Relaxed surfaces of HgCd5O6 (C2/m)

Miller indices refer to the conventional cell with roughly a = 5.9 Å, b = 10.2 Å, c = 5.9 Å, beta = 109.9°. A slab's termination, or an adsorbate's site, needn't be the most stable one. Unless it was free, the lattice is the bulk crystal's, which may come from another functional.

A (10-1) slab (15 Cd, 3 Hg and 18 O atoms), relaxed in RPBE:
36
Lattice="6.835 0 0 0 10.2667 0 0 0 19.4687" pbc="T T F"
Hg 1.687 5.073 7.033
O 0.063 3.75 7.161
Cd 5.127 5.197 7.234
O 3.242 6.472 7.162
O 3.323 9.921 7.155
O 0.024 0.29 7.307
Cd 1.85 1.621 7.302
Cd 5.261 1.756 7.289
O 3.564 3.05 7.282
O 6.648 7.202 7.262
Cd 1.657 8.459 7.278
Cd 5.104 8.689 7.274
O 5.127 5.15 9.534
Cd 0.002 0.049 9.715
O 1.652 1.786 9.675
Cd 3.419 3.419 9.715
Cd 0.002 3.538 9.715
Cd 3.419 6.763 9.715
Cd 0.002 6.852 9.715
O 1.719 8.508 9.685
O 5.119 8.508 9.746
Hg 3.419 10.25 9.715
O 5.187 1.786 9.756
O 1.711 5.15 9.896
O 6.814 0.29 12.123
Cd 4.988 1.621 12.129
Cd 1.577 1.756 12.142
O 3.275 3.05 12.149
Cd 1.711 5.197 12.197
O 0.19 7.202 12.169
Cd 5.181 8.459 12.153
Cd 1.734 8.689 12.157
O 6.775 3.75 12.27
O 3.596 6.472 12.269
O 3.515 9.921 12.275
Hg 5.151 5.073 12.398

A (10-1) slab with N added as an adsorbate (15 Cd, 3 Hg, 1 N and 18 O atoms, net moment 0.7 μB), relaxed in RPBE with the first 23 atoms held:
37
Lattice="6.835 0 0 0 10.2667 0 0 0 19.4687" pbc="T T F"
Hg 1.687 5.073 5.783
O 0.063 3.75 5.911
O 3.242 6.472 5.912
O 3.323 9.921 5.905
Cd 5.261 1.756 6.039
O 3.564 3.05 6.032
Cd 5.127 5.197 5.984
O 6.648 7.202 6.012
Cd 1.657 8.459 6.028
Cd 5.104 8.689 6.024
O 0.024 0.29 6.057
Cd 1.85 1.621 6.052
O 5.127 5.15 8.284
O 1.652 1.786 8.425
O 1.719 8.508 8.435
Cd 0.002 0.049 8.465
O 5.187 1.786 8.506
Cd 3.419 3.419 8.465
Cd 0.002 3.538 8.465
Cd 3.419 6.763 8.465
Cd 0.002 6.852 8.465
O 5.119 8.508 8.496
Hg 3.419 10.25 8.465
O 1.823 5.063 8.767
Cd 4.993 8.598 10.845
Cd 1.721 1.591 10.884
O 0.287 3.206 10.869
O 3.209 7.123 10.925
Cd 1.61 8.598 10.894
O 6.812 10.117 10.85
O 3.515 0.333 10.955
Cd 5.338 1.727 10.959
Cd 1.611 5.283 10.991
O 6.73 6.875 10.971
Hg 5.365 5.382 11.776
N 4.233 3.577 12.283
O 2.989 3.685 12.374

A (10-1) slab with N added as an adsorbate (15 Cd, 3 Hg, 1 N and 18 O atoms, net moment 1.3 μB), relaxed in RPBE with the first 23 atoms held:
37
Lattice="6.835 0 0 0 10.2667 0 0 0 19.4687" pbc="T T F"
Hg 1.687 5.073 5.783
O 0.063 3.75 5.911
O 3.242 6.472 5.912
O 3.323 9.921 5.905
Cd 5.261 1.756 6.039
O 3.564 3.05 6.032
Cd 5.127 5.197 5.984
O 6.648 7.202 6.012
Cd 1.657 8.459 6.028
Cd 5.104 8.689 6.024
O 0.024 0.29 6.057
Cd 1.85 1.621 6.052
O 5.127 5.15 8.284
O 1.652 1.786 8.425
O 1.719 8.508 8.435
Cd 0.002 0.049 8.465
O 5.187 1.786 8.506
Cd 3.419 3.419 8.465
Cd 0.002 3.538 8.465
Cd 3.419 6.763 8.465
Cd 0.002 6.852 8.465
O 5.119 8.508 8.496
Hg 3.419 10.25 8.465
O 1.758 5.108 8.584
O 0.323 6.876 10.821
O 3.358 0.077 10.907
Cd 1.727 1.789 10.888
Cd 4.919 1.927 10.905
O 3.172 3.407 10.919
O 6.563 3.582 10.91
Cd 1.699 5.138 10.896
Cd 1.867 8.504 10.925
Cd 5.119 8.486 10.928
O 3.66 6.799 10.958
Hg 5.166 5.218 11.092
N 0.001 9.713 11.635
O 6.766 0.738 11.877

A (10-1) slab with N added as an adsorbate (15 Cd, 3 Hg, 1 N and 18 O atoms, net moment 0.7 μB), relaxed in RPBE with the first 23 atoms held:
37
Lattice="6.835 0 0 0 10.2667 0 0 0 19.4687" pbc="T T F"
Hg 1.687 5.073 5.783
O 0.063 3.75 5.911
O 3.242 6.472 5.912
O 3.323 9.921 5.905
Cd 5.261 1.756 6.039
O 3.564 3.05 6.032
Cd 5.127 5.197 5.984
O 6.648 7.202 6.012
Cd 1.657 8.459 6.028
Cd 5.104 8.689 6.024
O 0.024 0.29 6.057
Cd 1.85 1.621 6.052
O 5.127 5.15 8.284
O 1.652 1.786 8.425
O 1.719 8.508 8.435
Cd 0.002 0.049 8.465
O 5.187 1.786 8.506
Cd 3.419 3.419 8.465
Cd 0.002 3.538 8.465
Cd 3.419 6.763 8.465
Cd 0.002 6.852 8.465
O 5.119 8.508 8.496
Hg 3.419 10.25 8.465
O 1.613 5.245 8.823
O 6.727 9.932 10.828
Cd 5.247 1.659 10.866
Cd 1.827 1.763 10.913
O 0.129 3.058 10.896
O 3.232 7.208 10.927
Cd 4.923 8.635 10.906
Cd 1.717 8.75 10.904
O 3.438 0.273 11.016
O 3.494 3.552 10.956
Cd 1.903 5.142 11.066
Hg 5.11 4.799 11.736
N 0.068 5.98 12.265
O 6.769 7.193 12.511

A (10-1) slab with C added as an adsorbate (1 C, 15 Cd, 3 Hg and 18 O atoms), relaxed in RPBE with the first 23 atoms held:
37
Lattice="6.835 0 0 0 10.2667 0 0 0 19.4687" pbc="T T F"
Hg 1.687 5.073 5.783
O 0.063 3.75 5.911
O 3.242 6.472 5.912
O 3.323 9.921 5.905
Cd 5.261 1.756 6.039
O 3.564 3.05 6.032
Cd 5.127 5.197 5.984
O 6.648 7.202 6.012
Cd 1.657 8.459 6.028
Cd 5.104 8.689 6.024
O 0.024 0.29 6.057
Cd 1.85 1.621 6.052
O 5.127 5.15 8.284
O 1.652 1.786 8.425
O 1.719 8.508 8.435
Cd 0.002 0.049 8.465
O 5.187 1.786 8.506
Cd 3.419 3.419 8.465
Cd 0.002 3.538 8.465
Cd 3.419 6.763 8.465
Cd 0.002 6.852 8.465
O 5.119 8.508 8.496
Hg 3.419 10.25 8.465
O 1.709 5.028 8.815
O 3.326 7.044 10.79
Cd 1.698 8.529 10.758
Cd 5.171 1.475 10.878
O 0.051 6.954 10.856
Cd 5.134 8.335 10.948
O 0.073 10.253 10.942
O 3.667 10.122 11.14
O 2.948 2.918 11.205
Cd 1.809 5.516 11.194
Hg 5.723 4.357 11.392
Cd 1.849 0.94 11.849
C 2.218 3.554 12.075
O 1.627 2.932 13.007

A (10-1) slab with O added as an adsorbate (15 Cd, 3 Hg and 19 O atoms), relaxed in RPBE with the first 23 atoms held:
37
Lattice="6.835 0 0 0 10.2667 0 0 0 19.4687" pbc="T T F"
Hg 1.687 5.073 5.783
O 0.063 3.75 5.911
O 3.242 6.472 5.912
O 3.323 9.921 5.905
Cd 5.261 1.756 6.039
O 3.564 3.05 6.032
Cd 5.127 5.197 5.984
O 6.648 7.202 6.012
Cd 1.657 8.459 6.028
Cd 5.104 8.689 6.024
O 0.024 0.29 6.057
Cd 1.85 1.621 6.052
O 5.127 5.15 8.284
O 1.652 1.786 8.425
O 1.719 8.508 8.435
Cd 0.002 0.049 8.465
O 5.187 1.786 8.506
Cd 3.419 3.419 8.465
Cd 0.002 3.538 8.465
Cd 3.419 6.763 8.465
Cd 0.002 6.852 8.465
O 5.119 8.508 8.496
Hg 3.419 10.25 8.465
O 1.726 5.14 8.714
Cd 5.017 1.648 10.849
O 6.826 0.176 10.863
Cd 1.688 1.609 10.878
O 3.23 3.122 10.87
O 0.218 7.074 10.905
O 3.574 7.147 10.949
Cd 1.759 8.646 10.894
Cd 5.328 8.608 10.897
Cd 1.585 5.067 10.984
O 3.465 10.142 10.951
O 6.695 3.535 11.064
Hg 5.135 4.8 11.557
O 3.494 6.054 11.959

A (10-1) slab with O added as an adsorbate (15 Cd, 3 Hg and 19 O atoms), relaxed in RPBE with the first 23 atoms held:
37
Lattice="6.835 0 0 0 10.2667 0 0 0 19.4687" pbc="T T F"
Hg 1.687 5.073 5.783
O 0.063 3.75 5.911
O 3.242 6.472 5.912
O 3.323 9.921 5.905
Cd 5.261 1.756 6.039
O 3.564 3.05 6.032
Cd 5.127 5.197 5.984
O 6.648 7.202 6.012
Cd 1.657 8.459 6.028
Cd 5.104 8.689 6.024
O 0.024 0.29 6.057
Cd 1.85 1.621 6.052
O 5.127 5.15 8.284
O 1.652 1.786 8.425
O 1.719 8.508 8.435
Cd 0.002 0.049 8.465
O 5.187 1.786 8.506
Cd 3.419 3.419 8.465
Cd 0.002 3.538 8.465
Cd 3.419 6.763 8.465
Cd 0.002 6.852 8.465
O 5.119 8.508 8.496
Hg 3.419 10.25 8.465
O 1.662 5.161 8.589
O 0.078 0.104 10.828
O 3.112 3.31 10.832
Cd 1.575 1.766 10.883
Cd 5.185 1.82 10.888
Cd 1.715 5.135 10.897
O 3.619 6.552 10.919
O 0.214 6.983 10.887
Cd 5.268 8.351 10.915
O 6.61 3.59 11.036
Cd 1.686 8.555 10.96
O 3.471 0.425 11.051
Hg 5.082 5.061 11.123
O 3.524 9.413 11.824

A (10-1) slab with O added as an adsorbate (15 Cd, 3 Hg and 19 O atoms), relaxed in RPBE with the first 23 atoms held:
37
Lattice="6.835 0 0 0 10.2667 0 0 0 19.4687" pbc="T T F"
Hg 1.687 5.073 5.783
O 0.063 3.75 5.911
O 3.242 6.472 5.912
O 3.323 9.921 5.905
Cd 5.261 1.756 6.039
O 3.564 3.05 6.032
Cd 5.127 5.197 5.984
O 6.648 7.202 6.012
Cd 1.657 8.459 6.028
Cd 5.104 8.689 6.024
O 0.024 0.29 6.057
Cd 1.85 1.621 6.052
O 5.127 5.15 8.284
O 1.652 1.786 8.425
O 1.719 8.508 8.435
Cd 0.002 0.049 8.465
O 5.187 1.786 8.506
Cd 3.419 3.419 8.465
Cd 0.002 3.538 8.465
Cd 3.419 6.763 8.465
Cd 0.002 6.852 8.465
O 5.119 8.508 8.496
Hg 3.419 10.25 8.465
O 1.661 5.198 8.765
O 0.028 0.172 10.836
Cd 4.996 1.711 10.885
Cd 1.498 1.799 10.882
O 3.148 3.168 10.891
O 6.53 3.417 10.943
O 3.808 6.626 10.939
Cd 5.135 8.558 10.929
Cd 1.814 8.894 10.925
O 0.265 7.391 11.023
Cd 1.943 5.068 11.076
Hg 5.21 5.059 11.144
O 3.574 10.135 11.06
O 0.468 6.362 12.08

A (10-1) slab with CO added as an adsorbate (1 C, 15 Cd, 3 Hg and 19 O atoms), relaxed in RPBE with the first 23 atoms held:
38
Lattice="6.835 0 0 0 10.2667 0 0 0 19.4687" pbc="T T F"
Hg 1.687 5.073 5.783
O 0.063 3.75 5.911
O 3.242 6.472 5.912
O 3.323 9.921 5.905
Cd 5.261 1.756 6.039
O 3.564 3.05 6.032
Cd 5.127 5.197 5.984
O 6.648 7.202 6.012
Cd 1.657 8.459 6.028
Cd 5.104 8.689 6.024
O 0.024 0.29 6.057
Cd 1.85 1.621 6.052
O 5.127 5.15 8.284
O 1.652 1.786 8.425
O 1.719 8.508 8.435
Cd 0.002 0.049 8.465
O 5.187 1.786 8.506
Cd 3.419 3.419 8.465
Cd 0.002 3.538 8.465
Cd 3.419 6.763 8.465
Cd 0.002 6.852 8.465
O 5.119 8.508 8.496
Hg 3.419 10.25 8.465
O 1.654 5.173 8.582
O 2.992 3.33 10.801
O 0.203 10.237 10.779
Cd 1.409 1.835 10.912
Cd 1.739 5.182 10.894
O 3.693 6.684 10.875
O 0.301 6.945 10.913
Cd 5.409 8.421 10.88
O 6.49 3.52 10.959
Cd 1.777 8.567 10.966
Cd 4.971 1.869 11.071
Hg 5.099 5.126 11.076
O 3.681 9.44 11.941
C 3.638 0.451 12.262
O 2.743 0.945 12.954

A (10-1) slab with CO added as an adsorbate (1 C, 15 Cd, 3 Hg and 19 O atoms), relaxed in RPBE with the first 23 atoms held:
38
Lattice="6.835 0 0 0 10.2667 0 0 0 19.4687" pbc="T T F"
Hg 1.687 5.073 5.783
O 0.063 3.75 5.911
O 3.242 6.472 5.912
O 3.323 9.921 5.905
Cd 5.261 1.756 6.039
O 3.564 3.05 6.032
Cd 5.127 5.197 5.984
O 6.648 7.202 6.012
Cd 1.657 8.459 6.028
Cd 5.104 8.689 6.024
O 0.024 0.29 6.057
Cd 1.85 1.621 6.052
O 5.127 5.15 8.284
O 1.652 1.786 8.425
O 1.719 8.508 8.435
Cd 0.002 0.049 8.465
O 5.187 1.786 8.506
Cd 3.419 3.419 8.465
Cd 0.002 3.538 8.465
Cd 3.419 6.763 8.465
Cd 0.002 6.852 8.465
O 5.119 8.508 8.496
Hg 3.419 10.25 8.465
O 1.633 5.09 8.757
Cd 1.694 1.441 10.833
O 3.668 3.767 10.848
O 0.078 10.015 10.825
O 3.504 0.164 10.934
O 3.281 7.117 10.902
Cd 1.668 8.531 10.879
Cd 5.088 8.563 10.855
Hg 5.162 5.224 11.035
O 6.712 6.647 10.964
Cd 1.866 5.237 11.053
Cd 5.048 1.704 11.239
O 0.858 3.183 11.924
C 6.533 2.913 12.523
O 6.155 3.365 13.584

A (10-1) slab with CO added as an adsorbate (1 C, 15 Cd, 3 Hg and 19 O atoms), relaxed in RPBE with the first 23 atoms held:
38
Lattice="6.835 0 0 0 10.2667 0 0 0 19.4687" pbc="T T F"
Hg 1.687 5.073 5.783
O 0.063 3.75 5.911
O 3.242 6.472 5.912
O 3.323 9.921 5.905
Cd 5.261 1.756 6.039
O 3.564 3.05 6.032
Cd 5.127 5.197 5.984
O 6.648 7.202 6.012
Cd 1.657 8.459 6.028
Cd 5.104 8.689 6.024
O 0.024 0.29 6.057
Cd 1.85 1.621 6.052
O 5.127 5.15 8.284
O 1.652 1.786 8.425
O 1.719 8.508 8.435
Cd 0.002 0.049 8.465
O 5.187 1.786 8.506
Cd 3.419 3.419 8.465
Cd 0.002 3.538 8.465
Cd 3.419 6.763 8.465
Cd 0.002 6.852 8.465
O 5.119 8.508 8.496
Hg 3.419 10.25 8.465
O 1.602 5.234 8.804
O 6.765 10.009 10.788
Cd 1.81 1.712 10.902
Cd 5.261 1.705 10.86
O 0.187 3.121 10.879
O 3.573 3.503 10.931
O 3.155 7.162 10.86
Cd 4.902 8.637 10.937
Cd 1.665 8.705 10.917
O 3.456 0.249 10.981
Cd 1.901 5.042 11.03
Hg 5.026 4.871 11.804
C 6.513 6.261 12.592
O 6.216 7.478 12.583
O 0.766 5.723 12.922

A (10-1) slab (15 Cd, 3 Hg and 18 O atoms), relaxed in RPBE with the first 23 atoms held:
36
Lattice="6.835 0 0 0 10.2667 0 0 0 19.4687" pbc="T T F"
Hg 1.687 5.073 5.783
O 0.063 3.75 5.911
O 3.242 6.472 5.912
O 3.323 9.921 5.905
Cd 5.261 1.756 6.039
O 3.564 3.05 6.032
Cd 5.127 5.197 5.984
O 6.648 7.202 6.012
Cd 1.657 8.459 6.028
Cd 5.104 8.689 6.024
O 0.024 0.29 6.057
Cd 1.85 1.621 6.052
O 5.127 5.15 8.284
O 1.652 1.786 8.425
O 1.719 8.508 8.435
Cd 0.002 0.049 8.465
O 5.187 1.786 8.506
Cd 3.419 3.419 8.465
Cd 0.002 3.538 8.465
Cd 3.419 6.763 8.465
Cd 0.002 6.852 8.465
O 5.119 8.508 8.496
Hg 3.419 10.25 8.465
O 1.711 5.138 8.642
Cd 1.765 1.638 10.903
Cd 5.219 1.805 10.897
Cd 1.71 5.11 10.941
O 3.257 7.215 10.924
Cd 1.589 8.549 10.887
Cd 4.99 8.63 10.874
O 6.8 9.985 10.855
O 3.517 0.368 10.993
O 0.207 3.103 10.951
O 3.587 3.788 10.986
O 6.744 6.552 10.989
Hg 5.141 5.196 11.118

A (10-1) slab with H added as an adsorbate (15 Cd, 1 H, 3 Hg and 18 O atoms), relaxed in RPBE with the first 23 atoms held:
37
Lattice="6.835 0 0 0 10.2667 0 0 0 19.4687" pbc="T T F"
Hg 1.687 5.073 5.783
O 0.063 3.75 5.911
O 3.242 6.472 5.912
O 3.323 9.921 5.905
Cd 5.261 1.756 6.039
O 3.564 3.05 6.032
Cd 5.127 5.197 5.984
O 6.648 7.202 6.012
Cd 1.657 8.459 6.028
Cd 5.104 8.689 6.024
O 0.024 0.29 6.057
Cd 1.85 1.621 6.052
O 5.127 5.15 8.284
O 1.652 1.786 8.425
O 1.719 8.508 8.435
Cd 0.002 0.049 8.465
O 5.187 1.786 8.506
Cd 3.419 3.419 8.465
Cd 0.002 3.538 8.465
Cd 3.419 6.763 8.465
Cd 0.002 6.852 8.465
O 5.119 8.508 8.496
Hg 3.419 10.25 8.465
O 1.62 5.224 8.744
O 6.802 0.287 10.855
Cd 1.773 1.54 10.868
Cd 5.151 1.857 10.875
O 3.256 3.126 10.897
Cd 1.933 8.542 10.877
Cd 5.245 8.778 10.893
Cd 1.795 4.942 10.995
O 3.448 6.589 11.015
O 6.63 3.835 11.09
O 3.466 10.098 11.056
Hg 5.072 5.235 11.159
O 0.146 7.437 11.658
H 0.158 7.448 12.632

A (10-1) slab with H added as an adsorbate (15 Cd, 1 H, 3 Hg and 18 O atoms), relaxed in RPBE with the first 23 atoms held:
37
Lattice="6.835 0 0 0 10.2667 0 0 0 19.4687" pbc="T T F"
Hg 1.687 5.073 5.783
O 0.063 3.75 5.911
O 3.242 6.472 5.912
O 3.323 9.921 5.905
Cd 5.261 1.756 6.039
O 3.564 3.05 6.032
Cd 5.127 5.197 5.984
O 6.648 7.202 6.012
Cd 1.657 8.459 6.028
Cd 5.104 8.689 6.024
O 0.024 0.29 6.057
Cd 1.85 1.621 6.052
O 5.127 5.15 8.284
O 1.652 1.786 8.425
O 1.719 8.508 8.435
Cd 0.002 0.049 8.465
O 5.187 1.786 8.506
Cd 3.419 3.419 8.465
Cd 0.002 3.538 8.465
Cd 3.419 6.763 8.465
Cd 0.002 6.852 8.465
O 5.119 8.508 8.496
Hg 3.419 10.25 8.465
O 1.787 5.202 8.821
O 6.803 0.221 10.871
Cd 1.767 1.528 10.878
Cd 5.199 1.821 10.874
O 3.34 3.039 10.935
O 6.757 7.192 10.94
Cd 1.621 8.54 10.908
Cd 5.168 8.715 10.9
O 6.807 3.578 11
Cd 1.858 4.822 11.046
O 3.318 9.891 11.047
Hg 5.369 5.189 11.387
O 3.385 6.375 11.805
H 3.345 6.481 12.774

A (131) slab (25 Cd, 5 Hg and 30 O atoms), relaxed in r2SCAN:
60
Lattice="7.4739 0 0 3.0144 9.0062 0 0 0 23.9202" pbc="T T F"
Hg 2.267 6.745 7.07
Cd 5.285 0.765 7.248
O 3.143 1.26 7.158
O 5.858 3.192 7.233
Cd 6.821 5.188 7.224
O 4.327 6.228 7.162
O 7.677 7.253 7.171
Cd 5.206 8.277 7.237
O 7.447 0.262 7.253
Cd 0.77 2.236 7.262
Cd 3.731 3.727 7.256
O 1.579 4.206 7.25
O 6.74 5.268 9.5
O 5.27 0.722 9.575
Hg 2.991 1.492 9.582
O 8.187 2.27 9.638
Cd 5.982 3.016 9.6
O 3.778 3.831 9.608
Cd 1.516 4.514 9.6
Cd 4.482 6.018 9.582
Cd 7.529 7.482 9.586
O 5.268 8.167 9.56
Cd 3.022 8.986 9.594
O 9.731 6.75 9.704
Cd 3.753 3.748 11.939
Cd 5.268 8.258 11.948
O 3.044 9.003 11.924
Cd 5.236 0.75 11.96
O 2.969 1.504 11.996
Cd 8.22 2.249 11.972
O 5.97 2.916 11.95
O 8.972 4.495 11.95
Hg 6.744 5.253 11.96
O 4.515 6.012 11.97
Cd 9.734 6.759 11.981
O 7.517 7.591 11.97
O 3.757 3.756 14.216
Hg 0.008 0.009 14.338
O 5.203 0.779 14.345
Cd 2.992 1.521 14.326
Cd 5.958 3.025 14.334
Cd 1.531 4.489 14.338
Cd 4.498 5.993 14.32
O 2.235 6.676 14.313
Cd 7.505 7.491 14.32
O 5.3 8.237 14.282
O 8.219 2.339 14.36
O 6.748 5.239 14.42
Cd 5.188 0.735 16.672
O 3.026 1.239 16.667
Cd 0.807 2.23 16.683
O 5.81 3.254 16.749
Cd 6.667 5.319 16.696
O 4.434 6.301 16.67
Cd 2.282 6.78 16.665
O 7.629 7.315 16.687
Cd 5.243 8.271 16.658
O 7.33 0.24 16.762
Hg 3.747 3.762 16.85
O 1.686 4.279 16.759

A (10-1) slab (25 Cd, 5 Hg and 30 O atoms), relaxed in r2SCAN:
60
Lattice="6.6784 0 0 0 10.0287 0 0 0 24.0294" pbc="T T F"
Hg 1.668 5.006 7.095
O 3.246 9.821 7.115
O 3.578 3.107 7.246
O 0.182 3.537 7.206
Cd 5.007 5.019 7.228
O 3.152 6.475 7.208
O 6.415 6.923 7.227
Cd 4.885 8.414 7.234
O 0.05 0.186 7.268
Cd 5.121 1.635 7.275
Cd 1.793 1.668 7.256
Cd 1.54 8.334 7.255
O 5.004 5.049 9.509
Cd 0.008 0.007 9.604
Hg 3.336 0.009 9.612
O 1.737 1.683 9.598
O 5.142 1.76 9.636
Cd 0.054 3.39 9.627
Cd 3.383 3.357 9.6
Cd 3.285 6.668 9.616
Cd 6.635 6.671 9.595
O 1.57 8.275 9.588
O 4.927 8.375 9.613
O 1.67 4.997 9.74
O 0.021 10.026 11.899
Cd 1.675 1.667 11.992
Cd 5.014 1.671 11.991
O 0.017 3.294 12.014
O 3.338 3.302 11.968
Cd 1.673 5.022 11.991
Hg 5.012 5.016 11.991
O 3.341 6.747 11.989
O 6.673 6.74 11.991
Cd 1.671 8.364 11.991
Cd 5.01 8.373 11.991
O 3.325 0.003 12.085
O 1.676 4.999 14.242
O 4.886 1.759 14.346
Hg 0.01 0.01 14.37
Cd 3.337 0.008 14.379
O 1.613 1.686 14.385
Cd 3.294 3.39 14.356
Cd 6.643 3.357 14.382
Cd 0.058 6.668 14.367
Cd 3.387 6.672 14.386
O 1.772 8.276 14.393
O 5.093 8.373 14.368
O 5.019 5.048 14.473
O 3.296 0.187 16.714
Cd 4.904 1.635 16.707
Cd 1.554 1.669 16.726
O 6.448 3.107 16.736
Cd 1.804 8.334 16.727
Cd 5.137 8.414 16.746
O 3.165 3.538 16.777
Cd 5.017 5.019 16.754
O 0.192 6.475 16.774
O 3.607 6.923 16.754
Hg 1.678 5.007 16.888
O 0.098 9.821 16.863

A (11-1) slab (15 Cd, 3 Hg and 18 O atoms), relaxed in r2SCAN:
36
Lattice="5.7941 0 0 1.9256 6.3948 0 0 0 27.1179" pbc="T T F"
O 5.441 3.767 7.321
Cd 3.83 2.6 7.826
Cd 4.742 5.65 7.921
O 2.323 1.282 8.354
O 2.759 4.67 8.664
Cd 6.734 3.289 9.076
Hg 5.753 0.084 9.194
O 4.968 1.894 9.881
O 5.613 5.239 10.111
Cd 2.883 0.91 10.677
Cd 3.8 4.134 10.759
O 1.934 2.923 11.147
O 2.891 6.151 11.577
Cd 5.842 1.782 12.12
Cd 6.77 4.965 12.091
O 4.949 3.783 12.78
O 3.864 0.689 12.87
Hg 2.909 2.613 13.559
Cd 3.872 5.811 13.559
O 1.954 4.538 14.248
O 0.869 1.444 14.338
Cd 4.842 0.261 15.027
Cd 5.77 3.445 14.998
O 4.853 5.471 15.541
O 3.884 2.304 15.97
Cd 2.019 1.093 16.359
Cd 2.936 4.317 16.441
O 2.132 6.383 17.007
O 6.645 3.332 17.237
Hg 5.859 5.143 17.924
Cd 4.879 1.938 18.042
O 3.06 0.557 18.454
O 3.496 3.945 18.764
Cd 3.002 5.972 19.197
Cd 1.988 2.627 19.292
O 6.172 1.459 19.796

A (13-1) slab (20 Cd, 4 Hg and 24 O atoms), relaxed in r2SCAN:
48
Lattice="6.6784 0 0 1.6666 8.7109 0 0 0 25.3896" pbc="T T F"
O 1.896 1.165 7.544
O 6.966 4.131 7.476
O 5.57 7.16 7.453
Cd 6.91 2.149 8.364
Cd 5.325 5.115 8.37
Cd 3.706 7.942 8.406
Hg 7.032 7.954 8.523
Cd 3.446 1.979 8.647
Cd 1.777 4.979 8.576
O 3.477 5.935 9.339
O 5.172 2.779 9.563
O 1.743 8.669 9.87
O 1.943 3.097 10.127
O 3.384 0.145 10.189
O 6.769 5.81 10.199
Cd 5.08 6.821 11.231
Cd 5.069 1.05 11.279
Cd 6.735 3.914 11.305
Hg 3.438 3.952 11.311
Cd 1.721 6.796 11.339
Cd 1.706 0.996 11.357
O 6.683 2.027 12.454
O 3.434 7.606 12.489
O 4.898 4.776 12.572
O 6.784 7.817 12.818
O 3.333 1.856 12.936
O 1.569 4.988 12.9
Cd 1.631 2.887 14.033
Cd 4.947 2.833 14.111
Cd 3.282 5.798 14.05
Hg 8.244 8.641 14.079
Cd 4.947 8.68 14.084
Cd 6.602 5.773 14.159
O 6.632 3.738 15.2
O 4.913 6.783 15.191
O 1.394 0.786 15.263
O 3.261 3.925 15.52
O 4.844 1.104 15.827
O 1.527 6.659 16.051
Cd 6.569 1.904 16.743
Cd 3.226 7.615 16.814
Hg 4.65 4.64 16.866
Cd 3.106 1.734 17.025
Cd 1.298 4.652 16.984
Cd 6.357 7.479 17.02
O 1.441 2.718 17.846
O 6.112 5.434 17.937
O 4.717 8.463 17.914
